Relaxed structures from a DFT study of these cases:
- tricarbonyl(1,3-cyclohexadiene)ruthenium adsorbed on Si(100)-(2×1), with one H on each dimer atom
- the reaction Si-H* + Ru(chd)(CO)3 → Si-Ru(CO)3(chd·H)* (Ru(chd)(CO)3 = tricarbonyl(1,3-cyclohexadiene)ruthenium) on Si(100)-(2×1), with one H on each dimer atom
- the reaction Ru(chd)(CO)3 → Ru(chd)(CO)2* + CO (Ru(chd)(CO)3 = tricarbonyl(1,3-cyclohexadiene)ruthenium) on Si(100)-(2×1), with one H on each dimer atom

They can include metastable forms and reference structures, such as a clean host or a free molecule. Learned potentials proposed many of the starting structures, and made any amorphous part.

A slab (C9H32O3RuSi56), relaxed in r2SCAN+rVV10 with the first 32 atoms held:
101
Lattice="10.8715 0 0 0 10.8715 0 0 0 32.5" pbc="T T F"
H 0.806 0.806 6.006
H 6.239 0.804 6
H 1.912 1.912 6.006
H 7.35 1.914 6
H 3.524 3.524 6.006
H 8.957 3.522 6
H 4.63 4.63 6.006
H 10.068 4.632 6
H 0.804 6.239 6
H 6.242 6.242 6.006
H 7.348 7.348 6.006
H 1.914 7.35 6
H 3.522 8.957 6
H 8.959 8.959 6.006
H 4.632 10.068 6
H 10.066 10.066 6.006
Si 0 0 6.928
Si 5.436 0 6.928
Si 2.718 2.718 6.928
Si 8.154 2.718 6.928
Si 0 5.436 6.928
Si 5.436 5.436 6.928
Si 2.718 8.154 6.928
Si 8.154 8.154 6.928
Si 4.077 1.359 8.287
Si 9.513 1.359 8.287
Si 1.359 4.077 8.287
Si 6.795 4.077 8.287
Si 4.077 6.795 8.287
Si 9.513 6.795 8.287
Si 1.359 9.513 8.287
Si 6.795 9.513 8.287
Si 8.131 0.023 9.645
Si 5.459 2.695 9.644
Si 10.849 2.741 9.643
Si 8.178 5.413 9.642
Si 2.695 5.46 9.645
Si 0.023 8.131 9.645
Si 5.412 8.177 9.643
Si 2.741 10.848 9.642
Si 1.358 1.357 10.915
Si 4.078 4.078 10.919
Si 6.796 6.795 10.915
Si 9.513 9.512 10.92
Si 6.794 1.359 11.085
Si 9.514 4.079 11.083
Si 1.36 6.797 11.086
Si 4.075 9.511 11.083
Si 2.716 2.716 12.229
Si 5.44 5.438 12.233
Si 8.151 8.152 12.234
Si 0.004 10.87 12.234
Si 8.155 2.72 12.482
Si 0 5.438 12.486
Si 2.718 8.155 12.491
Si 5.433 10.869 12.482
Si 9.589 1.285 13.719
Si 3.998 1.433 13.72
Si 1.435 4 13.721
Si 6.723 4.154 13.725
Si 4.158 6.721 13.725
Si 9.433 6.871 13.728
Si 6.865 9.434 13.725
Si 1.285 9.591 13.735
Si 2.212 0.512 14.949
Si 0.507 2.21 14.939
Si 4.935 3.217 14.936
Si 3.238 4.919 14.922
Si 10.353 8.671 14.935
Si 8.653 10.371 14.936
Si 7.647 5.942 14.951
Si 5.944 7.644 14.953
H 2.59 0.158 16.348
H 0.123 2.58 16.335
H 5.303 2.841 16.334
H 2.874 5.287 16.317
H 8.024 5.566 16.347
H 5.573 8.02 16.35
H 10.707 8.307 16.335
H 8.281 10.747 16.333
H 0.192 5.676 16.888
O 2.539 8.15 16.865
H 10.107 4.517 17.786
C 2.523 7.5 17.81
H 1.747 3.996 17.885
C 10.85 5.315 17.9
H 10.145 7.353 18.186
C 1.245 4.741 18.495
O 5.141 4.99 18.764
C 10.298 6.448 18.776
C 4.156 5.518 19.02
H 9.315 6.175 19.178
Ru 2.482 6.382 19.353
C 1.361 4.572 19.914
C 0.359 6.751 19.93
H 1.876 3.734 20.368
H 0.137 7.658 20.484
C 3.236 7.622 20.602
C 0.895 5.659 20.689
O 3.656 8.381 21.35
H 1.037 5.689 21.762

A slab (C9H32O3RuSi56), relaxed in r2SCAN+rVV10 with the first 32 atoms held:
101
Lattice="10.8715 0 0 0 10.8715 0 0 0 32.5" pbc="T T F"
H 0.806 0.806 6.006
H 6.239 0.804 6
H 1.912 1.912 6.006
H 7.35 1.914 6
H 3.524 3.524 6.006
H 8.957 3.522 6
H 4.63 4.63 6.006
H 10.068 4.632 6
H 0.804 6.239 6
H 6.242 6.242 6.006
H 7.348 7.348 6.006
H 1.914 7.35 6
H 3.522 8.957 6
H 8.959 8.959 6.006
H 4.632 10.068 6
H 10.066 10.066 6.006
Si 0 0 6.928
Si 5.436 0 6.928
Si 2.718 2.718 6.928
Si 8.154 2.718 6.928
Si 0 5.436 6.928
Si 5.436 5.436 6.928
Si 2.718 8.154 6.928
Si 8.154 8.154 6.928
Si 4.077 1.359 8.287
Si 9.513 1.359 8.287
Si 1.359 4.077 8.287
Si 6.795 4.077 8.287
Si 4.077 6.795 8.287
Si 9.513 6.795 8.287
Si 1.359 9.513 8.287
Si 6.795 9.513 8.287
Si 8.131 0.023 9.644
Si 5.459 2.696 9.645
Si 10.849 2.742 9.642
Si 8.177 5.413 9.643
Si 2.695 5.459 9.645
Si 0.024 8.131 9.645
Si 5.411 8.177 9.642
Si 2.741 10.848 9.643
Si 1.359 1.36 10.915
Si 4.077 4.078 10.921
Si 6.792 6.794 10.914
Si 9.515 9.514 10.919
Si 6.794 1.359 11.085
Si 9.514 4.078 11.082
Si 1.362 6.797 11.087
Si 4.075 9.51 11.084
Si 0.003 0.005 12.234
Si 2.717 2.715 12.233
Si 5.434 5.44 12.236
Si 8.151 8.152 12.227
Si 8.156 2.719 12.482
Si 0.003 5.435 12.483
Si 2.72 8.154 12.493
Si 5.432 10.868 12.483
Si 9.59 1.288 13.726
Si 3.997 1.429 13.726
Si 1.435 3.998 13.726
Si 6.721 4.153 13.721
Si 4.156 6.72 13.737
Si 9.436 6.87 13.717
Si 6.869 9.434 13.719
Si 1.285 9.595 13.727
Si 4.935 3.217 14.937
Si 3.234 4.916 14.936
Si 7.65 5.942 14.94
Si 5.951 7.647 14.95
Si 10.353 8.673 14.919
Si 8.652 10.37 14.936
Si 2.207 0.511 14.955
Si 0.505 2.214 14.952
H 0.129 2.598 16.346
H 5.31 2.844 16.334
H 2.865 5.266 16.337
H 8.028 5.563 16.335
H 5.6 8.026 16.349
H 10.72 8.305 16.313
H 8.275 10.736 16.333
H 2.583 0.143 16.352
O 2.735 8.005 16.774
H 0.24 5.683 16.995
C 2.114 8.045 17.738
H 9.989 4.78 17.99
C 10.792 5.526 18.031
H 9.478 7.297 17.972
H 1.97 4.838 18.272
C 10.243 6.824 18.58
O 10.528 10.731 18.614
C 1.088 5.018 18.888
C 0.183 9.757 18.913
H 0.834 4.054 19.347
Ru 1.046 8.098 19.315
C 1.431 6.006 19.984
C 10.126 7.013 19.996
H 2.358 5.809 20.515
H 9.307 7.553 20.454
C 2.328 8.912 20.479
C 0.368 6.582 20.754
O 3.114 9.369 21.177
H 0.437 6.777 21.817

A slab (C9H32O3RuSi56), relaxed in r2SCAN+rVV10 with the first 32 atoms held:
101
Lattice="10.8715 0 0 0 10.8715 0 0 0 32.5" pbc="T T F"
H 0.806 0.806 6.006
H 6.239 0.804 6
H 1.912 1.912 6.006
H 7.35 1.914 6
H 3.524 3.524 6.006
H 8.957 3.522 6
H 4.63 4.63 6.006
H 10.068 4.632 6
H 0.804 6.239 6
H 6.242 6.242 6.006
H 7.348 7.348 6.006
H 1.914 7.35 6
H 3.522 8.957 6
H 8.959 8.959 6.006
H 4.632 10.068 6
H 10.066 10.066 6.006
Si 0 0 6.928
Si 5.436 0 6.928
Si 2.718 2.718 6.928
Si 8.154 2.718 6.928
Si 0 5.436 6.928
Si 5.436 5.436 6.928
Si 2.718 8.154 6.928
Si 8.154 8.154 6.928
Si 4.077 1.359 8.287
Si 9.513 1.359 8.287
Si 1.359 4.077 8.287
Si 6.795 4.077 8.287
Si 4.077 6.795 8.287
Si 9.513 6.795 8.287
Si 1.359 9.513 8.287
Si 6.795 9.513 8.287
Si 8.13 0.023 9.644
Si 5.458 2.695 9.642
Si 10.848 2.743 9.644
Si 8.178 5.414 9.644
Si 2.694 5.459 9.645
Si 0.023 8.129 9.642
Si 5.413 8.177 9.645
Si 2.741 10.849 9.643
Si 1.36 1.361 10.917
Si 4.077 4.077 10.917
Si 6.797 6.795 10.919
Si 9.511 9.508 10.915
Si 6.793 1.36 11.083
Si 9.515 4.082 11.086
Si 1.356 6.794 11.086
Si 4.075 9.512 11.084
Si 2.718 2.721 12.234
Si 5.439 5.434 12.232
Si 8.155 8.151 12.239
Si 0 10.868 12.224
Si 5.434 0.001 12.483
Si 8.152 2.723 12.479
Si 10.87 5.44 12.496
Si 2.715 8.153 12.484
Si 9.584 1.281 13.706
Si 4.001 1.436 13.724
Si 1.439 4.005 13.73
Si 6.72 4.153 13.728
Si 4.154 6.718 13.719
Si 9.435 6.875 13.743
Si 6.869 9.439 13.724
Si 1.279 9.589 13.723
Si 2.208 0.507 14.938
Si 0.503 2.202 14.918
Si 4.933 3.221 14.945
Si 3.238 4.926 14.941
Si 7.636 5.948 14.949
Si 5.936 7.651 14.941
Si 10.357 8.677 14.949
Si 8.656 10.376 14.939
H 2.575 0.138 16.339
H 0.099 2.562 16.306
H 5.3 2.846 16.343
H 2.896 5.312 16.34
H 5.554 8.027 16.336
H 8.282 10.759 16.333
H 7.987 5.572 16.352
H 10.734 8.336 16.352
O 0.123 5.539 16.518
C 10.626 5.03 17.478
H 2.242 3.181 17.657
O 7.855 2.488 17.9
H 0.46 1.629 18.425
C 8.68 3.128 18.373
C 2.106 3.066 18.737
H 2.563 5.192 18.736
C 0.725 2.51 19.003
H 2.858 2.337 19.061
Ru 10.115 4.169 19.093
C 2.306 4.409 19.453
C 8.943 5.528 19.764
H 3.146 4.349 20.155
C 1.058 4.817 20.211
O 8.259 6.356 20.165
C 0.163 2.591 20.32
H 1.068 5.824 20.615
H 10.42 1.811 20.752
C 0.341 3.836 20.969
H 10.736 4.05 21.917

A slab (C9H32O3RuSi56), relaxed in r2SCAN+rVV10 with the first 32 atoms held:
101
Lattice="10.8715 0 0 0 10.8715 0 0 0 32.5" pbc="T T F"
H 0.806 0.806 6.006
H 6.239 0.804 6
H 1.912 1.912 6.006
H 7.35 1.914 6
H 3.524 3.524 6.006
H 8.957 3.522 6
H 4.63 4.63 6.006
H 10.068 4.632 6
H 0.804 6.239 6
H 6.242 6.242 6.006
H 7.348 7.348 6.006
H 1.914 7.35 6
H 3.522 8.957 6
H 8.959 8.959 6.006
H 4.632 10.068 6
H 10.066 10.066 6.006
Si 0 0 6.928
Si 5.436 0 6.928
Si 2.718 2.718 6.928
Si 8.154 2.718 6.928
Si 0 5.436 6.928
Si 5.436 5.436 6.928
Si 2.718 8.154 6.928
Si 8.154 8.154 6.928
Si 4.077 1.359 8.287
Si 9.513 1.359 8.287
Si 1.359 4.077 8.287
Si 6.795 4.077 8.287
Si 4.077 6.795 8.287
Si 9.513 6.795 8.287
Si 1.359 9.513 8.287
Si 6.795 9.513 8.287
Si 8.131 0.023 9.644
Si 5.463 2.692 9.644
Si 10.863 2.735 9.641
Si 8.164 5.418 9.643
Si 2.693 5.463 9.643
Si 0.022 8.133 9.644
Si 5.417 8.166 9.645
Si 2.737 10.857 9.645
Si 1.373 1.371 10.944
Si 4.077 4.078 10.91
Si 6.778 6.779 10.947
Si 9.512 9.514 10.921
Si 9.515 4.075 11.049
Si 6.797 1.356 11.088
Si 1.358 6.799 11.084
Si 4.079 9.512 11.064
Si 0.001 0.003 12.241
Si 8.147 8.154 12.235
Si 2.741 2.746 12.26
Si 5.411 5.404 12.271
Si 8.184 2.721 12.459
Si 10.844 5.438 12.458
Si 2.72 8.171 12.472
Si 5.427 10.858 12.474
Si 9.586 1.28 13.734
Si 4.009 1.43 13.722
Si 1.388 4 13.704
Si 6.763 4.141 13.711
Si 4.149 6.741 13.728
Si 9.431 6.874 13.723
Si 6.866 9.432 13.729
Si 1.285 9.594 13.732
Si 10.363 8.662 14.943
Si 8.654 10.361 14.95
Si 2.214 0.514 14.952
Si 0.499 2.209 14.959
Si 2.752 5.367 15.032
Si 7.657 5.938 14.957
Si 5.948 7.643 14.962
Si 5.436 2.743 15.062
H 6.367 1.749 15.659
H 1.869 6.24 15.855
O 3.581 4.507 16.221
H 2.592 0.136 16.347
H 8.054 5.561 16.345
H 5.562 8.032 16.349
H 10.738 8.281 16.336
H 8.282 10.729 16.346
H 0.132 2.601 16.351
C 4.641 3.746 16.48
O 8.065 2.427 17.788
C 7.003 2.865 17.884
Ru 5.331 3.675 18.316
H 2.555 4.442 18.632
C 5.871 5.47 18.559
H 3.041 1.983 18.668
O 6.137 6.568 18.775
C 3.616 2.688 19.257
C 3.353 4.089 19.277
H 5.165 1.267 19.87
C 4.798 2.284 19.942
H 3.573 5.931 20.346
C 5.531 3.312 20.588
C 3.537 4.862 20.567
H 6.506 3.043 20.982
H 2.653 4.711 21.199
C 4.807 4.422 21.315
H 5.484 5.267 21.453
H 4.551 4.072 22.323

A slab (C9H32O3RuSi56), relaxed in r2SCAN+rVV10 with the first 32 atoms held:
101
Lattice="10.8715 0 0 0 10.8715 0 0 0 32.5" pbc="T T F"
H 0.806 0.806 6.006
H 6.239 0.804 6
H 1.912 1.912 6.006
H 7.35 1.914 6
H 3.524 3.524 6.006
H 8.957 3.522 6
H 4.63 4.63 6.006
H 10.068 4.632 6
H 0.804 6.239 6
H 6.242 6.242 6.006
H 7.348 7.348 6.006
H 1.914 7.35 6
H 3.522 8.957 6
H 8.959 8.959 6.006
H 4.632 10.068 6
H 10.066 10.066 6.006
Si 0 0 6.928
Si 5.436 0 6.928
Si 2.718 2.718 6.928
Si 8.154 2.718 6.928
Si 0 5.436 6.928
Si 5.436 5.436 6.928
Si 2.718 8.154 6.928
Si 8.154 8.154 6.928
Si 4.077 1.359 8.287
Si 9.513 1.359 8.287
Si 1.359 4.077 8.287
Si 6.795 4.077 8.287
Si 4.077 6.795 8.287
Si 9.513 6.795 8.287
Si 1.359 9.513 8.287
Si 6.795 9.513 8.287
Si 8.131 0.023 9.644
Si 5.459 2.695 9.642
Si 10.848 2.743 9.644
Si 8.178 5.414 9.644
Si 2.694 5.459 9.645
Si 0.023 8.129 9.643
Si 5.413 8.177 9.644
Si 2.741 10.849 9.643
Si 1.36 1.361 10.917
Si 4.078 4.077 10.917
Si 6.797 6.795 10.919
Si 9.511 9.508 10.916
Si 6.794 1.361 11.083
Si 9.515 4.082 11.086
Si 1.356 6.793 11.086
Si 4.075 9.512 11.084
Si 2.717 2.721 12.234
Si 5.439 5.434 12.232
Si 8.155 8.152 12.239
Si 0 10.868 12.225
Si 5.435 0 12.482
Si 8.153 2.723 12.48
Si 10.87 5.44 12.496
Si 2.715 8.152 12.484
Si 9.585 1.281 13.709
Si 4.002 1.436 13.722
Si 1.439 4.004 13.731
Si 6.72 4.153 13.728
Si 4.154 6.718 13.72
Si 9.435 6.876 13.742
Si 6.869 9.44 13.723
Si 1.279 9.588 13.723
Si 2.21 0.506 14.937
Si 0.506 2.201 14.92
Si 4.933 3.22 14.944
Si 3.239 4.924 14.941
Si 7.636 5.949 14.948
Si 5.936 7.652 14.941
Si 10.357 8.677 14.949
Si 8.655 10.376 14.939
H 2.578 0.137 16.338
H 0.106 2.561 16.31
H 5.298 2.844 16.342
H 2.897 5.308 16.342
H 5.555 8.027 16.336
H 8.281 10.758 16.333
H 7.986 5.576 16.352
H 10.732 8.336 16.352
O 0.124 5.541 16.48
C 10.603 5.049 17.439
H 2.216 3.194 17.732
O 7.828 2.51 17.823
C 8.631 3.164 18.313
H 0.402 1.668 18.473
C 2.043 3.104 18.808
H 2.508 5.228 18.778
C 0.652 2.558 19.041
Ru 10.044 4.22 19.055
H 2.782 2.379 19.173
C 2.225 4.461 19.502
C 8.846 5.589 19.658
O 8.149 6.427 20.012
H 3.042 4.414 20.232
C 0.955 4.887 20.211
C 0.053 2.666 20.34
H 0.955 5.903 20.594
H 10.298 1.895 20.771
C 0.214 3.923 20.968
H 10.584 4.157 21.899

A slab (C9H32O3RuSi56), relaxed in r2SCAN+rVV10 with the first 32 atoms held:
101
Lattice="10.8715 0 0 0 10.8715 0 0 0 32.5" pbc="T T F"
H 0.806 0.806 6.006
H 6.239 0.804 6
H 1.912 1.912 6.006
H 7.35 1.914 6
H 3.524 3.524 6.006
H 8.957 3.522 6
H 4.63 4.63 6.006
H 10.068 4.632 6
H 0.804 6.239 6
H 6.242 6.242 6.006
H 7.348 7.348 6.006
H 1.914 7.35 6
H 3.522 8.957 6
H 8.959 8.959 6.006
H 4.632 10.068 6
H 10.066 10.066 6.006
Si 0 0 6.928
Si 5.436 0 6.928
Si 2.718 2.718 6.928
Si 8.154 2.718 6.928
Si 0 5.436 6.928
Si 5.436 5.436 6.928
Si 2.718 8.154 6.928
Si 8.154 8.154 6.928
Si 4.077 1.359 8.287
Si 9.513 1.359 8.287
Si 1.359 4.077 8.287
Si 6.795 4.077 8.287
Si 4.077 6.795 8.287
Si 9.513 6.795 8.287
Si 1.359 9.513 8.287
Si 6.795 9.513 8.287
Si 8.132 0.023 9.643
Si 5.459 2.695 9.642
Si 10.859 2.738 9.647
Si 8.166 5.417 9.643
Si 2.691 5.462 9.645
Si 0.026 8.128 9.641
Si 5.418 8.165 9.644
Si 2.736 10.862 9.646
Si 4.075 4.077 10.913
Si 6.783 6.78 10.944
Si 9.518 9.51 10.911
Si 1.377 1.38 10.951
Si 6.797 1.362 11.08
Si 9.509 4.079 11.061
Si 1.354 6.795 11.09
Si 4.072 9.506 11.057
Si 8.163 8.148 12.23
Si 0.005 10.87 12.228
Si 2.741 2.758 12.282
Si 5.411 5.41 12.264
Si 5.435 10.851 12.45
Si 8.17 2.721 12.47
Si 10.845 5.432 12.473
Si 2.723 8.164 12.472
Si 9.596 1.28 13.715
Si 4.006 1.393 13.711
Si 1.398 4.022 13.741
Si 6.747 4.16 13.727
Si 4.146 6.728 13.724
Si 9.434 6.872 13.738
Si 6.881 9.443 13.702
Si 1.283 9.589 13.722
Si 5.941 7.672 14.925
Si 10.367 8.664 14.95
Si 8.663 10.366 14.936
Si 2.208 0.5 14.954
Si 0.498 2.206 14.955
Si 5.397 2.745 15.032
Si 7.64 5.962 14.969
Si 2.755 5.402 15.097
H 1.855 6.389 15.749
H 6.302 1.88 15.838
H 2.605 0.104 16.334
H 0.07 2.548 16.34
O 4.496 3.495 16.259
H 5.564 8.109 16.299
H 10.742 8.298 16.346
H 8.276 10.745 16.327
H 7.997 5.586 16.367
C 3.46 4.277 16.488
O 10.698 5.377 17.487
C 0.87 4.955 17.74
H 5.124 6.64 17.768
H 6.05 4.584 18.236
Ru 2.576 4.308 18.266
C 2.038 2.489 18.449
O 1.768 1.388 18.641
H 2.832 7.172 18.559
C 4.862 6.326 18.78
C 3.353 6.284 18.908
C 5.484 4.957 19.093
H 5.264 7.096 19.45
C 4.415 3.951 19.456
H 4.763 2.929 19.57
H 6.204 5.042 19.917
C 2.772 5.609 20.041
C 3.35 4.357 20.334
H 1.897 5.97 20.567
H 2.929 3.711 21.096

A slab (C8H32O2RuSi56), relaxed in r2SCAN+rVV10 with the first 32 atoms held:
99
Lattice="10.8715 0 0 0 10.8715 0 0 0 32.5" pbc="T T F"
H 0.806 0.806 6.006
H 6.239 0.804 6
H 1.912 1.912 6.006
H 7.35 1.914 6
H 3.524 3.524 6.006
H 8.957 3.522 6
H 4.63 4.63 6.006
H 10.068 4.632 6
H 0.804 6.239 6
H 6.242 6.242 6.006
H 7.348 7.348 6.006
H 1.914 7.35 6
H 3.522 8.957 6
H 8.959 8.959 6.006
H 4.632 10.068 6
H 10.066 10.066 6.006
Si 0 0 6.928
Si 5.436 0 6.928
Si 2.718 2.718 6.928
Si 8.154 2.718 6.928
Si 0 5.436 6.928
Si 5.436 5.436 6.928
Si 2.718 8.154 6.928
Si 8.154 8.154 6.928
Si 4.077 1.359 8.287
Si 9.513 1.359 8.287
Si 1.359 4.077 8.287
Si 6.795 4.077 8.287
Si 4.077 6.795 8.287
Si 9.513 6.795 8.287
Si 1.359 9.513 8.287
Si 6.795 9.513 8.287
Si 8.131 0.022 9.641
Si 5.456 2.697 9.643
Si 10.849 2.744 9.64
Si 8.174 5.416 9.647
Si 2.695 5.461 9.645
Si 0.028 8.126 9.643
Si 5.412 8.176 9.644
Si 2.742 10.847 9.647
Si 1.361 1.368 10.914
Si 4.076 4.08 10.92
Si 6.785 6.793 10.926
Si 9.513 9.506 10.909
Si 6.791 1.357 11.077
Si 9.523 4.084 11.081
Si 1.366 6.797 11.091
Si 4.073 9.502 11.088
Si 2.714 2.731 12.238
Si 8.154 8.152 12.23
Si 0.005 10.867 12.212
Si 5.425 5.435 12.251
Si 8.156 2.722 12.461
Si 0.013 5.438 12.495
Si 2.728 8.14 12.509
Si 5.431 10.866 12.475
Si 9.581 1.278 13.684
Si 4.004 1.438 13.71
Si 6.737 4.152 13.712
Si 9.444 6.876 13.725
Si 6.862 9.43 13.717
Si 1.289 9.6 13.716
Si 1.454 4.018 13.754
Si 4.14 6.684 13.777
Si 2.209 0.524 14.931
Si 0.492 2.201 14.9
Si 4.947 3.222 14.912
Si 7.661 5.938 14.942
Si 5.954 7.636 14.948
Si 10.353 8.695 14.914
Si 8.645 10.381 14.918
Si 3.211 4.904 15.084
H 2.569 0.191 16.34
H 0.065 2.522 16.294
H 5.342 2.811 16.294
H 8.049 5.555 16.333
H 10.724 8.371 16.319
H 8.284 10.766 16.316
H 5.615 8.022 16.351
O 2.658 8.297 16.528
H 2.92 3.984 16.696
H 10.8 4.814 16.765
C 2.669 7.209 16.889
Ru 2.727 5.407 17.512
C 0.465 5.133 17.654
H 10.394 7.055 17.736
C 4.569 5.352 17.926
H 1.129 3.081 18.111
O 5.674 5.325 18.236
C 1.153 4.129 18.382
C 10.719 6.278 18.427
H 9.811 5.906 18.915
H 1.087 7.877 19.226
C 2.012 4.595 19.415
C 0.821 6.846 19.469
C 2.08 6.014 19.554
H 2.653 3.916 19.964
H 2.855 6.399 20.211
H 0.353 6.875 20.46
